Relaxed structures from a DFT study of these cases:
- a 2-atom Ta cluster on monolayer 1T-HfS2
- a single Ta adatom on monolayer 1T-HfS2
- a 3-atom Ta cluster on monolayer 1T-HfS2
- a 4-atom Ta cluster on monolayer 1T-HfS2
- a 5-atom Ta cluster on monolayer 1T-HfS2
- a 6-atom Ta cluster on monolayer 1T-HfS2

They can include metastable forms and reference structures, such as a clean host or a free molecule. Learned potentials proposed many of the starting structures, and made any amorphous part.

A slab (Hf16S32Ta3, net moment 1 μB), relaxed in r2SCAN+rVV10:
51
Lattice="14.534 0 0 7.267 12.5868 0 0 0 21.4" pbc="T T F"
S 7.202 8.452 1.261
S 9.285 5.08 1.633
S 11.176 8.327 1.617
S 9.105 11.789 1.693
S 5.183 5.218 1.908
S 7.253 2.114 2.012
S 10.964 2.095 2.019
S 3.593 2.165 2.019
S 12.881 5.166 1.977
S 14.584 8.352 2.035
S 12.74 11.558 1.98
S 20.013 11.552 2.005
S 14.575 2.082 2.106
S 16.397 11.505 2.074
S 18.204 8.254 2.199
S 16.486 5.31 2.286
Hf 7.278 6.296 2.513
Hf 9.13 9.461 2.471
Hf 10.956 6.291 3.131
Hf 5.731 9.334 3.252
Hf 3.637 0.033 3.357
Hf 10.959 0.032 3.419
Hf 5.43 3.209 3.417
Hf 9.101 3.202 3.368
Hf 12.694 9.426 3.379
Hf 7.315 12.476 3.436
Hf 7.274 0.01 3.461
Hf 12.762 3.133 3.512
Hf 16.365 3.178 3.549
Hf 14.583 6.278 3.527
Hf 16.362 9.377 3.456
Hf 3.853 6.444 3.974
S 8.997 7.483 4.264
S 7.261 4.606 4.587
S 10.54 10.363 4.553
S 5.434 1.054 4.836
S 9.103 1.126 4.838
S 10.863 4.316 4.771
S 12.582 7.353 4.782
S 1.841 0.927 4.894
S 12.774 0.979 4.898
S 14.468 10.481 4.852
S 18.246 10.47 4.896
S 3.709 4.094 5.017
S 14.517 4.188 4.996
S 16.27 7.428 5.04
Ta 6.664 7.269 5.105
Ta 7.969 9.637 5.16
Ta 19.869 9.271 6.197
S 4.676 6.978 6.505
S 7.069 10.448 7.211

A slab (Hf16S32Ta3, net moment 1 μB), relaxed in PBEsol:
51
Lattice="14.3895 0 0 7.1948 12.4617 0 0 0 21.1873" pbc="T T F"
S 3.643 2.052 1.848
S 12.592 11.475 1.849
S 7.146 2.049 1.853
S 10.788 1.954 1.869
S 14.352 1.992 1.923
S 12.601 5.198 1.882
S 8.885 5.252 1.87
S 16.266 5.268 1.898
S 10.699 8.319 1.921
S 14.494 8.34 1.896
S 5.406 5.243 2.01
S 8.948 11.396 2.023
S 16.237 11.406 2.008
S 7.179 8.317 2.136
S 18.016 8.325 2.119
S 19.786 11.405 2.135
Hf 1.862 3.091 3.187
Hf 8.997 3.118 3.219
Hf 12.601 9.408 3.188
Hf 12.505 3.115 3.259
Hf 10.75 6.16 3.261
Hf 14.37 6.223 3.266
Hf 3.604 0.001 3.372
Hf 7.209 0.036 3.368
Hf 5.436 3.11 3.369
Hf 0.022 0.024 3.498
Hf 10.754 0.019 3.506
Hf 3.611 6.201 3.484
Hf 7.193 6.189 3.507
Hf 9.026 9.353 3.499
Hf 16.169 9.374 3.484
Hf 5.404 9.351 3.607
S 5.398 1.04 4.813
S 1.86 1.098 4.823
S 8.934 1.076 4.843
S 10.568 4.024 4.819
S 3.572 4.079 4.811
S 7.197 4.084 4.844
S 14.573 4.078 4.782
S 12.616 7.468 4.783
S 10.873 10.408 4.824
S 14.312 10.401 4.811
S 12.583 1.207 4.976
S 5.397 7.213 4.985
S 9.137 7.178 4.977
S 16.091 7.214 4.965
S 7.247 10.415 4.986
S 17.939 10.414 4.984
Ta 12.605 3.698 6.092
Ta 11.309 5.948 6.094
Ta 14.003 6.007 6.101

A slab (Hf16S32Ta3, net moment 1 μB), relaxed in rev-vdW-DF2:
51
Lattice="14.5171 0 0 7.2586 12.5722 0 0 0 21.3752" pbc="T T F"
S 10.885 1.984 1.904
S 3.676 2.07 1.882
S 7.211 2.068 1.888
S 12.711 5.243 1.927
S 8.976 5.293 1.905
S 16.402 5.308 1.929
S 14.614 8.409 1.926
S 12.703 11.577 1.882
S 14.484 2.02 1.952
S 5.453 5.284 2.03
S 10.805 8.391 1.951
S 9.033 11.501 2.04
S 16.375 11.509 2.029
S 7.244 8.39 2.144
S 18.172 8.396 2.131
S 19.961 11.507 2.144
Hf 1.879 3.119 3.218
Hf 12.713 9.491 3.22
Hf 9.078 3.146 3.252
Hf 12.622 3.143 3.31
Hf 10.85 6.22 3.312
Hf 14.495 6.277 3.317
Hf 3.634 -0.001 3.409
Hf 7.273 0.035 3.406
Hf 5.483 3.138 3.407
Hf 0.022 0.022 3.516
Hf 10.85 0.015 3.527
Hf 7.254 6.246 3.527
Hf 3.642 6.256 3.505
Hf 9.104 9.436 3.517
Hf 16.312 9.456 3.506
Hf 5.452 9.434 3.617
S 3.608 4.122 4.846
S 14.715 4.106 4.832
S 12.728 7.55 4.832
S 14.447 10.493 4.847
S 5.445 1.048 4.852
S 1.871 1.1 4.857
S 9.018 1.078 4.877
S 7.258 4.129 4.879
S 10.654 4.055 4.867
S 10.96 10.499 4.859
S 12.696 1.189 4.999
S 5.444 7.283 5.007
S 9.194 7.258 5
S 16.249 7.286 4.993
S 7.306 10.504 5.007
S 18.103 10.502 5.006
Ta 12.72 3.739 6.152
Ta 11.418 5.999 6.154
Ta 14.121 6.057 6.16

A slab (Hf16S32Ta3, net moment 1.8 μB), relaxed in PBEsol:
51
Lattice="14.3895 0 0 7.1948 12.4617 0 0 0 21.1873" pbc="T T F"
S 16.17 11.434 1.841
S 7.19 2.107 1.913
S 10.854 2.134 1.937
S 5.394 5.194 1.948
S 9.029 5.208 1.939
S 14.371 8.226 1.937
S 10.797 8.27 1.94
S 17.994 8.269 1.904
S 8.991 11.424 1.948
S 12.563 11.412 1.913
S 19.823 11.435 1.904
S 3.57 2.093 1.988
S 14.387 2.091 2.037
S 12.626 5.172 2.035
S 16.175 5.187 2.037
S 7.163 8.326 1.959
Hf 7.193 0.001 3.318
Hf 10.801 0.029 3.256
Hf 7.227 6.243 3.339
Hf 8.999 9.313 3.34
Hf 16.168 9.324 3.257
Hf 5.409 3.115 3.406
Hf 8.99 3.113 3.381
Hf 3.612 6.225 3.373
Hf 12.592 9.35 3.381
Hf 19.694 9.398 3.428
Hf 7.207 12.451 3.373
Hf 10.798 12.451 3.405
Hf 1.818 3.104 3.494
Hf 12.598 3.142 3.494
Hf 10.788 6.233 3.452
Hf 14.369 6.211 3.493
S 5.422 1.024 4.822
S 8.989 1.037 4.78
S 7.211 4.159 4.826
S 10.796 10.368 4.826
S 14.389 10.39 4.78
S 17.663 10.572 4.76
S 1.794 0.993 4.889
S 10.766 4.139 4.892
S 3.635 4.181 4.889
S 5.506 7.196 4.92
S 9.002 7.265 4.858
S 12.591 7.299 4.892
S 7.313 10.326 4.919
S 12.578 1.004 4.984
S 14.405 4.145 4.953
S 16.212 7.298 4.984
Ta 18.204 8.549 5.827
Ta 19.686 11.115 5.827
Ta 19.227 9.671 7.846

A slab (Hf16S32Ta3, net moment 1.8 μB), relaxed in rev-vdW-DF2:
51
Lattice="14.5171 0 0 7.2586 12.5722 0 0 0 21.3752" pbc="T T F"
S 7.254 2.124 1.942
S 18.154 8.353 1.933
S 12.676 11.514 1.942
S 16.307 11.539 1.867
S 19.989 11.531 1.934
S 3.604 2.11 2.012
S 10.944 2.15 1.964
S 5.445 5.239 1.97
S 9.112 5.253 1.968
S 10.895 8.341 1.968
S 14.498 8.306 1.965
S 7.229 8.399 1.991
S 9.073 11.524 1.969
S 14.513 2.11 2.056
S 12.735 5.219 2.062
S 16.318 5.235 2.055
Hf 10.897 0.025 3.285
Hf 16.315 9.409 3.286
Hf 7.257 0.001 3.357
Hf 5.457 3.143 3.438
Hf 9.068 3.135 3.415
Hf 3.644 6.281 3.387
Hf 7.296 6.298 3.364
Hf 9.083 9.391 3.363
Hf 12.707 9.438 3.415
Hf 7.27 12.562 3.387
Hf 10.895 12.562 3.437
Hf 1.837 3.13 3.518
Hf 12.707 3.169 3.522
Hf 10.884 6.288 3.489
Hf 14.495 6.268 3.52
Hf 19.868 9.482 3.478
S 9.066 1.048 4.82
S 14.513 10.483 4.82
S 17.803 10.676 4.817
S 1.808 1.004 4.917
S 5.466 1.035 4.86
S 3.663 4.218 4.917
S 7.273 4.194 4.859
S 10.864 4.173 4.927
S 9.081 7.33 4.894
S 12.707 7.362 4.927
S 10.893 10.463 4.859
S 12.692 1.003 5.01
S 14.534 4.181 4.98
S 5.551 7.241 4.956
S 16.366 7.365 5.01
S 7.393 10.431 4.955
Ta 18.392 8.632 5.887
Ta 19.868 11.186 5.887
Ta 19.419 9.745 7.918

A slab (Hf16S32Ta4), relaxed in r2SCAN+rVV10:
52
Lattice="14.534 0 0 7.267 12.5868 0 0 0 21.4" pbc="T T F"
S 16.038 5.024 1.776
S 5.572 5.167 1.834
S 18.208 8.539 1.814
S 7.414 8.49 1.902
S 3.574 2.106 1.989
S 7.312 2.073 2.017
S 9.132 5.216 1.969
S 10.935 8.431 1.987
S 14.532 8.394 1.959
S 9.054 11.622 2.049
S 12.749 11.578 2.014
S 12.613 5.178 2.091
S 16.429 11.58 2.068
S 10.885 2.086 2.198
S 14.433 2.092 2.161
S 20.005 11.544 2.169
Hf 17.962 6.23 2.636
Hf 5.401 3.132 3.325
Hf 3.646 0.001 3.45
Hf 14.438 6.294 3.401
Hf 7.356 6.398 3.361
Hf 10.821 6.35 3.445
Hf 16.381 9.406 3.369
Hf 9.103 9.487 3.43
Hf 12.729 9.467 3.408
Hf 7.304 0 3.494
Hf 16.306 3.132 3.513
Hf 9.018 3.191 3.527
Hf 5.668 9.334 3.524
Hf 12.672 3.135 3.62
Hf 7.259 12.574 3.567
Hf 18.196 12.564 3.603
S 5.075 7.073 4.23
S 16.493 7.204 4.591
S 3.652 4.371 4.715
S 1.867 1.09 4.947
S 5.442 1.083 4.863
S 14.539 4.255 4.946
S 12.759 7.372 4.874
S 14.595 10.437 4.859
S 10.972 10.54 4.892
S 9.06 1.03 4.988
S 18.21 10.339 5.007
S 12.702 1.062 5.066
S 7.131 3.872 5.084
S 10.759 4.302 5.083
S 9.449 7.667 5.099
S 7.374 10.575 5.065
Ta 8.631 5.583 5.78
Ta 5.84 5.793 6.004
Ta 7.21 8.26 5.962
Ta 19.231 8.235 6.237

A slab (Hf16S32Ta4), relaxed in r2SCAN+rVV10:
52
Lattice="14.534 0 0 7.267 12.5868 0 0 0 21.4" pbc="T T F"
S 18.072 8.632 1.347
S 16.197 5.239 1.717
S 20.002 11.684 1.777
S 3.652 2.144 1.93
S 10.982 2.094 1.865
S 5.696 5.322 1.894
S 12.608 5.257 1.945
S 14.423 8.421 1.867
S 16.3 11.607 1.872
S 7.198 2.132 1.99
S 14.628 2.137 2.006
S 9.114 11.523 2.007
S 12.688 11.552 1.998
S 8.965 5.324 2.149
S 7.336 8.207 2.079
S 10.845 8.38 2.076
Hf 18.178 6.462 2.616
Hf 19.939 9.403 2.923
Hf 16.368 9.427 3.11
Hf 9.164 3.108 3.207
Hf 14.447 6.301 3.21
Hf 10.908 0.02 3.291
Hf 21.754 12.568 3.295
Hf 7.242 0.049 3.384
Hf 3.643 0.086 3.402
Hf 12.804 3.159 3.39
Hf 1.974 3.35 3.392
Hf 5.292 3.37 3.408
Hf 10.784 6.273 3.522
Hf 9.029 9.448 3.514
Hf 12.672 9.457 3.452
Hf 6.868 6.382 3.921
S 16.535 7.22 4.603
S 14.651 10.439 4.73
S 18.194 10.374 4.669
S 7.096 10.483 4.727
S 9.144 1.029 4.768
S 12.707 1.02 4.784
S 10.924 4.116 4.824
S 14.556 4.308 4.788
S 12.772 7.331 4.824
S 5.456 1.068 4.92
S 1.837 1.151 4.902
S 7.463 4.025 4.856
S 10.888 10.548 4.888
S 9.005 7.369 5.01
Ta 18.772 8.019 5.069
Ta 3.69 5.098 5.299
Ta 3.663 2.5 5.855
S 5.689 6.679 6.308
Ta 5.731 4.285 6.435
S 3.798 3.815 7.826

A slab (Hf16S32Ta4, net moment 2 μB), relaxed in r2SCAN+rVV10:
52
Lattice="14.534 0 0 7.267 12.5868 0 0 0 21.4" pbc="T T F"
S 3.538 2.052 1.793
S 12.695 11.496 1.831
S 16.315 5.243 1.852
S 14.561 8.401 1.903
S 14.471 2.016 1.999
S 7.321 2.159 1.964
S 5.538 5.244 1.984
S 12.681 5.212 1.97
S 10.855 8.371 1.961
S 18.236 8.442 2.004
S 8.974 11.53 1.997
S 16.431 11.565 2.007
S 10.858 2.067 2.13
S 9.049 5.231 2.072
S 7.214 8.375 2.123
S 19.957 11.537 2.161
Hf 5.304 3.031 3.234
Hf 18.149 6.29 3.224
Hf 14.501 12.569 3.231
Hf 16.309 3.085 3.296
Hf 14.537 6.288 3.326
Hf 12.711 9.449 3.313
Hf 10.841 12.578 3.31
Hf 10.926 6.308 3.446
Hf 16.323 9.433 3.409
Hf 9.087 9.451 3.441
Hf 12.716 3.145 3.464
Hf 9.077 3.175 3.528
Hf 7.295 6.291 3.534
Hf 0.015 0.01 3.575
Hf 10.896 0.003 3.603
Hf 19.987 9.476 3.588
S 5.455 0.759 4.744
S 3.446 4.308 4.742
S 14.592 4.208 4.811
S 16.356 7.309 4.777
S 12.761 7.37 4.801
S 10.933 10.518 4.812
S 14.507 10.492 4.78
S 10.991 4.227 4.914
S 9.153 7.415 4.908
S 1.826 1.055 4.994
S 8.94 1.073 5.013
S 12.705 1.09 4.986
S 5.388 7.233 5.007
S 7.297 10.462 4.983
S 18.096 10.452 4.968
S 7.943 4.59 5.468
Ta 3.925 2.238 5.788
Ta 6.809 2.464 5.801
Ta 5.563 4.751 5.839
Ta 5.281 3.086 7.852

A slab (Hf16S32Ta4), relaxed in r2SCAN+rVV10:
52
Lattice="14.534 0 0 7.267 12.5868 0 0 0 21.4" pbc="T T F"
S 14.527 2.086 1.911
S 16.368 5.261 1.936
S 10.92 8.374 1.949
S 9.147 11.519 1.894
S 19.951 11.52 1.945
S 12.759 11.623 1.949
S 10.879 2.145 2.049
S 3.649 2.175 2.004
S 7.25 2.16 2.046
S 12.704 5.275 1.952
S 14.553 8.315 2.041
S 7.261 8.363 1.988
S 18.152 8.37 1.997
S 16.312 11.552 1.985
S 5.444 5.269 2.058
S 9.119 5.268 2.082
Hf 12.723 9.495 3.295
Hf 7.335 12.539 3.252
Hf 3.626 0.052 3.391
Hf 9.019 3.157 3.428
Hf 12.783 3.184 3.374
Hf 16.275 3.219 3.373
Hf 5.442 9.416 3.424
Hf 9.114 9.418 3.393
Hf 16.333 9.432 3.397
Hf 18.133 12.562 3.36
Hf 7.245 0.008 3.493
Hf 5.411 3.198 3.488
Hf 14.542 6.121 3.497
Hf 7.272 6.315 3.476
Hf 11 6.314 3.484
Hf 18.106 6.285 3.461
S 1.79 1.013 4.798
S 7.294 10.49 4.786
S 10.914 10.521 4.794
S 18.159 10.492 4.84
S 12.783 0.789 4.867
S 5.42 1.055 4.89
S 9.128 1.073 4.901
S 7.261 4.215 4.931
S 5.427 7.355 4.904
S 9.103 7.388 4.886
S 12.7 7.606 4.922
S 14.527 10.529 4.854
S 3.612 4.186 5.024
S 16.359 7.471 5.001
S 14.524 3.602 5.117
S 10.869 4.307 5.095
Ta 16.079 5.228 5.838
Ta 13.048 5.413 5.866
Ta 12.497 2.814 6.152
Ta 14.414 4.056 7.555

A slab (Hf16S32Ta4, net moment 0.9 μB), relaxed in r2SCAN+rVV10:
52
Lattice="14.534 0 0 7.267 12.5868 0 0 0 21.4" pbc="T T F"
S 7.081 1.991 1.703
S 3.53 2.018 1.934
S 16.408 5.263 1.927
S 14.578 8.431 1.927
S 12.596 11.488 1.933
S 10.997 2.09 1.978
S 5.486 5.278 1.951
S 9.125 5.332 1.978
S 12.755 5.266 1.982
S 18.256 8.442 2.022
S 16.398 11.552 1.951
S 14.479 2.073 2.135
S 7.322 8.439 2.136
S 10.851 8.355 2.135
S 20.053 11.562 2.136
S 9.019 11.501 2.162
Hf 8.913 3.048 2.894
Hf 5.309 3.095 3.261
Hf 14.599 6.331 3.343
Hf 14.419 12.49 3.261
Hf 16.314 3.18 3.394
Hf 3.641 6.309 3.402
Hf 7.26 6.302 3.39
Hf 12.728 9.391 3.394
Hf 16.368 9.439 3.401
Hf 18.172 12.576 3.39
Hf 10.862 12.565 3.511
Hf 0.033 0.044 3.63
Hf 12.751 3.319 3.619
Hf 11.067 6.237 3.62
Hf 9.139 9.446 3.631
Hf 5.471 9.452 3.589
S 10.561 3.999 4.633
S 8.959 1.073 4.692
S 7.225 4.075 4.692
S 5.484 1.068 4.792
S 3.686 4.186 4.812
S 14.551 10.54 4.812
S 5.477 7.282 4.911
S 16.392 7.366 4.852
S 18.128 10.542 4.911
S 1.86 1.113 4.972
S 14.748 4.313 4.977
S 12.927 7.469 4.977
S 7.27 10.491 5.049
S 10.977 10.495 4.972
S 12.642 1.095 5.103
S 9.087 7.254 5.103
Ta 12.676 5.221 5.881
Ta 8.984 3.089 6.167
Ta 11.531 2.95 6.541
Ta 10.137 5.364 6.541

A slab (Hf16S32Ta4), relaxed in r2SCAN+rVV10:
52
Lattice="14.534 0 0 7.267 12.5868 0 0 0 21.4" pbc="T T F"
S 18.068 8.65 1.36
S 16.195 5.24 1.711
S 10.973 2.104 1.848
S 5.7 5.356 1.845
S 16.315 11.61 1.849
S 20.001 11.704 1.802
S 3.609 2.175 1.941
S 12.586 5.277 1.921
S 14.415 8.453 1.869
S 7.178 2.16 1.961
S 14.62 2.152 2.024
S 9.074 11.536 2.017
S 12.664 11.571 1.973
S 8.963 5.345 2.118
S 7.311 8.237 2.101
S 10.809 8.413 2.085
Hf 18.188 6.46 2.606
Hf 19.916 9.419 2.958
Hf 16.378 9.43 3.128
Hf 9.158 3.13 3.163
Hf 14.417 6.311 3.176
Hf 10.9 0.026 3.298
Hf 14.471 0.003 3.335
Hf 7.258 0.054 3.318
Hf 3.609 0.103 3.369
Hf 12.782 3.171 3.379
Hf 5.278 3.414 3.399
Hf 16.471 3.368 3.428
Hf 12.662 9.476 3.445
Hf 10.756 6.294 3.512
Hf 9.008 9.466 3.548
Hf 6.799 6.414 3.922
S 16.58 7.167 4.576
S 9.112 1.061 4.733
S 18.168 10.427 4.692
S 14.64 10.47 4.72
S 5.44 1.101 4.848
S 12.684 1.058 4.798
S 7.433 4.063 4.816
S 10.889 4.138 4.805
S 14.499 4.347 4.782
S 12.76 7.352 4.808
S 7.08 10.516 4.767
S 1.854 1.206 4.936
S 10.882 10.584 4.884
S 8.97 7.373 5.01
Ta 18.746 8.082 5.111
Ta 3.712 5.184 5.244
Ta 3.753 2.495 5.924
S 5.584 6.62 6.324
Ta 5.758 4.223 6.46
S 4.65 2.905 8.074

A slab (Hf16S32Ta4), relaxed in r2SCAN+rVV10:
52
Lattice="14.534 0 0 7.267 12.5868 0 0 0 21.4" pbc="T T F"
S 10.689 8.269 1.831
S 14.606 8.284 1.799
S 16.504 11.627 1.849
S 12.66 11.654 1.799
S 7.269 2.18 1.994
S 12.7 5.212 2.04
S 18.24 8.352 1.994
S 9.047 11.54 2.04
S 3.638 2.149 2.071
S 10.933 2.135 2.066
S 14.552 2.108 2.106
S 5.443 5.24 2.105
S 9.041 5.22 2.071
S 16.397 5.223 2.071
S 7.224 8.367 2.072
S 20.033 11.548 2.066
Hf 12.592 9.367 2.813
Hf 7.399 0.025 3.329
Hf 16.439 9.542 3.328
Hf 10.84 6.209 3.445
Hf 14.535 6.31 3.385
Hf 8.98 9.431 3.445
Hf 10.917 12.579 3.386
Hf 10.91 0.005 3.478
Hf 14.52 0.006 3.523
Hf 5.472 3.15 3.521
Hf 9.078 3.097 3.5
Hf 12.716 3.132 3.523
Hf 3.647 6.311 3.521
Hf 19.938 9.459 3.5
Hf 1.827 3.152 3.554
Hf 7.247 6.282 3.565
S 14.353 10.384 4.192
S 12.702 7.496 4.766
S 11.025 10.399 4.767
S 1.878 1.01 4.929
S 5.479 0.989 4.938
S 14.53 4.269 4.929
S 9.104 7.354 4.919
S 16.313 7.398 4.938
S 12.709 1.044 4.98
S 9.077 1.086 4.992
S 3.649 4.204 4.976
S 7.265 4.183 4.98
S 10.905 4.229 4.956
S 5.438 7.347 4.98
S 7.298 10.477 4.956
S 18.197 10.465 4.992
Ta 16.038 11.357 5.701
Ta 14.507 8.889 6.006
Ta 13.134 11.267 6.005
Ta 14.706 10.589 7.899

A slab (Hf16S32Ta4), relaxed in r2SCAN+rVV10:
52
Lattice="14.534 0 0 7.267 12.5868 0 0 0 21.4" pbc="T T F"
S 18.175 8.248 1.827
S 16.233 11.601 1.817
S 20.113 11.596 1.803
S 10.897 2.242 1.898
S 7.357 8.339 1.947
S 14.561 2.131 2.05
S 14.467 8.353 1.962
S 3.63 2.088 2.102
S 7.249 2.128 2.063
S 5.47 5.215 2.062
S 16.323 5.216 2.054
S 9.095 5.263 2.051
S 12.709 5.261 2.061
S 10.904 8.394 2.076
S 9.123 11.54 2.061
S 12.686 11.529 2.064
Hf 10.912 0.08 3.063
Hf 5.478 9.389 3.202
Hf 16.349 9.405 3.22
Hf 3.619 6.264 3.412
Hf 14.536 12.568 3.435
Hf 21.774 12.568 3.442
Hf 1.801 3.122 3.529
Hf 5.45 3.131 3.524
Hf 9.076 3.187 3.468
Hf 12.731 3.158 3.477
Hf 7.298 6.28 3.47
Hf 10.912 6.309 3.54
Hf 14.507 6.281 3.473
Hf 9.087 9.447 3.493
Hf 12.706 9.438 3.49
Hf 10.884 12.58 3.535
S 18.202 10.568 4.237
S 5.489 1.022 4.949
S 9.164 1.033 4.88
S 12.634 1.081 4.9
S 3.63 4.235 4.941
S 10.886 4.194 4.93
S 14.518 4.196 4.949
S 9.071 7.332 4.946
S 5.461 7.383 4.918
S 16.312 7.37 4.943
S 7.254 10.426 4.937
S 14.554 10.442 4.95
S 1.766 1.021 4.964
S 7.282 4.198 4.952
S 12.721 7.34 4.956
S 10.899 10.475 4.96
Ta 18.151 8.793 5.762
Ta 16.713 11.327 5.841
Ta 19.693 11.387 5.807
Ta 18.235 10.505 7.741

A slab (Hf16S32Ta4, net moment 2 μB), relaxed in r2SCAN+rVV10:
52
Lattice="14.534 0 0 7.267 12.5868 0 0 0 21.4" pbc="T T F"
S 14.605 2.15 1.95
S 8.995 5.287 1.934
S 10.905 8.448 1.888
S 19.978 11.44 1.935
S 9.136 11.512 1.887
S 12.672 11.511 1.893
S 10.894 2.095 1.964
S 7.205 2.156 1.956
S 12.797 5.276 1.952
S 7.223 8.366 2.036
S 16.371 11.456 1.958
S 3.628 2.147 2.05
S 14.575 8.363 2.051
S 16.361 5.25 2.162
S 5.428 5.255 2.153
S 18.164 8.369 2.154
Hf 10.893 6.35 3.242
Hf 14.462 12.546 3.243
Hf 7.309 12.555 3.244
Hf 9.077 3.181 3.291
Hf 12.741 3.154 3.295
Hf 18.199 12.564 3.293
Hf 9.091 9.447 3.399
Hf 12.703 9.43 3.408
Hf 10.883 12.579 3.408
Hf 1.828 3.118 3.538
Hf 5.434 3.125 3.523
Hf 7.277 6.327 3.522
Hf 14.515 6.315 3.536
Hf 5.484 9.433 3.524
Hf 16.326 9.439 3.526
Hf 18.16 6.29 3.619
S 8.903 0.948 4.818
S 5.466 0.984 4.844
S 9.14 7.369 4.841
S 7.319 10.522 4.843
S 10.899 10.488 4.84
S 14.485 10.536 4.845
S 12.952 0.902 4.865
S 1.813 0.983 4.854
S 10.888 4.464 4.858
S 12.657 7.371 4.853
S 3.635 4.148 5.013
S 7.38 4.132 4.984
S 14.397 4.117 4.987
S 5.491 7.366 5.006
S 16.309 7.367 5.013
S 18.17 10.623 4.984
Ta 10.897 0.549 6.194
Ta 12.153 2.822 6.175
Ta 9.541 2.879 6.195
Ta 10.835 2.074 8.306

A slab (Hf16S32Ta4, net moment 1 μB), relaxed in r2SCAN+rVV10:
52
Lattice="14.534 0 0 7.267 12.5868 0 0 0 21.4" pbc="T T F"
S 10.672 8.259 1.827
S 14.616 8.288 1.79
S 12.669 11.661 1.79
S 16.498 11.623 1.87
S 7.271 2.171 2.017
S 12.696 5.208 2.03
S 18.233 8.358 2.017
S 9.042 11.538 2.03
S 3.641 2.145 2.053
S 10.918 2.134 2.07
S 14.549 2.106 2.095
S 5.446 5.242 2.108
S 9.04 5.22 2.078
S 16.395 5.228 2.053
S 7.224 8.366 2.079
S 20.024 11.535 2.07
Hf 12.591 9.367 2.777
Hf 7.398 0.007 3.359
Hf 14.535 6.315 3.38
Hf 16.422 9.55 3.359
Hf 10.92 12.577 3.38
Hf 10.932 0.018 3.457
Hf 14.534 0.007 3.519
Hf 5.465 3.145 3.516
Hf 9.07 3.117 3.514
Hf 12.723 3.143 3.519
Hf 1.827 3.153 3.531
Hf 10.847 6.223 3.45
Hf 18.174 6.307 3.516
Hf 8.997 9.429 3.45
Hf 19.952 9.443 3.515
Hf 7.248 6.283 3.579
S 14.318 10.364 4.198
S 12.71 7.508 4.745
S 11.04 10.401 4.745
S 1.88 1.015 4.921
S 5.467 0.986 4.94
S 14.536 4.268 4.921
S 9.104 7.354 4.934
S 16.304 7.388 4.94
S 12.717 1.049 4.973
S 9.099 1.078 5.007
S 3.642 4.201 4.966
S 7.262 4.175 4.99
S 10.909 4.23 4.954
S 5.43 7.348 4.99
S 7.301 10.479 4.954
S 18.2 10.488 5.007
Ta 16.003 11.337 5.731
Ta 14.518 8.906 6.049
Ta 13.154 11.267 6.048
Ta 14.729 10.602 7.959

A slab (Hf16S32Ta4), relaxed in r2SCAN+rVV10:
52
Lattice="14.534 0 0 7.267 12.5868 0 0 0 21.4" pbc="T T F"
S 10.899 2.377 1.797
S 16.227 11.514 1.798
S 20.107 11.513 1.795
S 18.165 8.226 1.907
S 7.232 2.115 2.033
S 14.568 2.116 2.029
S 7.309 8.361 2.028
S 14.49 8.362 2.028
S 3.634 2.07 2.098
S 5.453 5.205 2.071
S 16.349 5.208 2.072
S 9.073 5.304 2.052
S 12.726 5.306 2.051
S 10.9 8.41 2.095
S 9.116 11.512 2.06
S 12.687 11.512 2.062
Hf 10.901 0.165 2.745
Hf 9.039 3.233 3.417
Hf 12.76 3.238 3.415
Hf 5.391 9.334 3.39
Hf 16.404 9.338 3.395
Hf 14.563 12.557 3.412
Hf 21.778 12.558 3.402
Hf 1.821 3.134 3.515
Hf 5.448 3.133 3.515
Hf 3.636 6.261 3.513
Hf 7.231 6.315 3.49
Hf 14.569 6.315 3.49
Hf 9.08 9.428 3.514
Hf 12.728 9.432 3.518
Hf 10.904 12.568 3.543
Hf 10.898 6.326 3.551
S 18.166 10.78 4.203
S 9.245 1.013 4.742
S 12.557 1.012 4.734
S 1.751 1.009 4.933
S 5.513 1.008 4.938
S 7.299 4.165 4.941
S 10.901 4.18 4.888
S 14.5 4.166 4.939
S 3.632 4.176 4.978
S 5.484 7.309 5.011
S 9.075 7.336 4.969
S 12.726 7.333 4.967
S 16.32 7.309 5.008
S 7.25 10.477 4.977
S 10.898 10.474 4.97
S 14.545 10.475 4.984
Ta 18.17 8.766 5.718
Ta 19.632 11.349 5.929
Ta 16.697 11.351 5.926
Ta 18.166 10.411 7.774

A slab (Hf16S32Ta4, net moment 0.5 μB), relaxed in PBEsol:
52
Lattice="14.3895 0 0 7.1948 12.4617 0 0 0 21.1873" pbc="T T F"
S 9.069 11.401 1.832
S 14.389 2.082 1.857
S 16.198 5.21 1.898
S 7.185 8.276 1.943
S 10.807 8.288 1.897
S 16.146 11.438 1.943
S 19.745 11.399 1.895
S 12.637 11.521 1.899
S 7.178 2.143 2.001
S 10.756 2.121 2.001
S 3.619 2.159 1.967
S 5.392 5.214 2.023
S 9.019 5.214 2.043
S 12.585 5.215 1.955
S 14.414 8.252 1.98
S 17.969 8.276 1.954
Hf 7.266 12.406 3.19
Hf 3.594 0.049 3.349
Hf 12.643 3.097 3.324
Hf 16.148 3.176 3.345
Hf 9.014 9.333 3.348
Hf 12.591 9.418 3.253
Hf 17.947 12.425 3.329
Hf 8.923 3.121 3.417
Hf 14.424 6.135 3.44
Hf 7.192 6.248 3.45
Hf 17.952 6.226 3.436
Hf 10.846 6.275 3.449
Hf 5.388 9.32 3.385
Hf 16.176 9.344 3.374
Hf 7.177 0.016 3.463
Hf 5.372 3.155 3.475
S 12.676 0.773 4.821
S 1.762 0.998 4.764
S 7.221 10.394 4.754
S 10.804 10.418 4.766
S 14.377 10.419 4.83
S 17.985 10.391 4.823
S 5.358 1.036 4.873
S 9.041 1.059 4.89
S 7.188 4.176 4.924
S 5.368 7.285 4.889
S 9.008 7.324 4.87
S 12.582 7.539 4.874
S 3.575 4.133 5.011
S 16.198 7.4 4.973
S 14.372 3.514 5.101
S 10.751 4.267 5.067
Ta 15.918 5.168 5.777
Ta 12.903 5.353 5.79
Ta 12.343 2.761 6.111
Ta 14.23 4.044 7.504
